Relaxed structures: P63/mmc Lu(0001) on P63/mmc Ru(0001)

4 cells of Lu(0001) on 7 of Ru(0001), with [2-1-10] along [5-4-10]; the film is strained by +2.0% and +2.0% in the plane and −1.1% along its normal. The learned potential PET-MAD placed the film on the substrate, for up to three pairs of terminations. DFT then relaxed up to 6 Å on each side of the interface, with the rest of the substrate held and the rest of the film rigid, and the same atoms of each slab alone.

The interface (Lu20Ru42), relaxed in r2SCAN+rVV10:
62
Lattice="-1.3496 7.0126 0 -5.3983 -4.6751 0 0 0 38.4" pbc="T T F"
Ru -5.397 -3.118 7.414
Ru -4.048 -0.78 7.414
Ru -1.349 -0.78 7.414
Ru -5.397 1.557 7.414
Ru -2.698 1.557 7.414
Ru -4.048 3.895 7.414
Ru -1.349 3.895 7.414
Ru -5.398 -1.558 9.467
Ru -2.699 -1.558 9.467
Ru -4.049 0.779 9.467
Ru -1.349 0.78 9.467
Ru -5.398 3.117 9.467
Ru -2.699 3.117 9.467
Ru -1.349 5.455 9.467
Ru -5.399 -3.118 11.618
Ru -4.049 -0.78 11.618
Ru -1.35 -0.78 11.618
Ru -5.399 1.557 11.618
Ru -2.7 1.557 11.618
Ru -4.049 3.895 11.618
Ru -1.35 3.895 11.618
Ru -5.391 -1.564 13.773
Ru -2.713 -1.567 13.774
Ru -4.044 0.774 13.765
Ru -1.352 0.791 13.764
Ru -5.404 3.13 13.773
Ru -2.712 3.111 13.764
Ru -1.354 5.454 13.771
Ru -1.378 -0.759 15.836
Ru -5.372 1.569 15.839
Ru -1.359 3.865 15.837
Ru -5.404 -3.109 15.899
Ru -4.044 -0.78 15.898
Ru -2.701 1.557 15.883
Ru -4.057 3.89 15.9
Ru -1.353 5.455 17.809
Ru -2.648 -1.603 18
Ru -5.389 -1.485 17.997
Ru -1.382 0.706 18.014
Ru -4.1 0.846 18.012
Ru -5.472 3.095 17.999
Ru -2.624 3.127 18.012
Lu -3.377 -0.38 20.319
Lu -0.672 1.958 20.319
Lu -4.051 3.135 20.317
Lu -1.355 5.469 20.323
Lu -4.05 -2.328 23.193
Lu -1.344 0.009 23.151
Lu -4.727 1.171 23.152
Lu -2.03 3.518 23.152
Lu -3.376 -0.384 25.849
Lu -0.677 1.953 25.849
Lu -4.051 3.122 25.849
Lu -1.352 5.46 25.849
Lu -4.052 -2.334 28.526
Lu -1.352 0.004 28.526
Lu -4.726 1.172 28.526
Lu -2.027 3.51 28.526
Lu -3.384 -0.395 31.117
Lu -0.685 1.943 31.117
Lu -4.059 3.112 31.117
Lu -1.36 5.449 31.117

The strained slab of P63/mmc Lu(0001) alone (Lu20), relaxed in r2SCAN+rVV10:
20
Lattice="-1.3496 7.0126 0 -5.3983 -4.6751 0 0 0 24" pbc="T T F"
Lu -3.384 -0.376 6.657
Lu -0.684 1.961 6.657
Lu -4.059 3.13 6.657
Lu -1.359 5.468 6.657
Lu -4.06 -2.331 9.298
Lu -1.361 0.006 9.298
Lu -4.735 1.175 9.298
Lu -2.035 3.513 9.298
Lu -3.382 -0.375 12.002
Lu -0.683 1.962 12.002
Lu -4.057 3.131 12.002
Lu -1.358 5.469 12.002
Lu -4.058 -2.325 14.68
Lu -1.358 0.013 14.68
Lu -4.732 1.181 14.68
Lu -2.033 3.519 14.68
Lu -3.39 -0.386 17.271
Lu -0.691 1.952 17.271
Lu -4.065 3.121 17.271
Lu -1.366 5.458 17.271
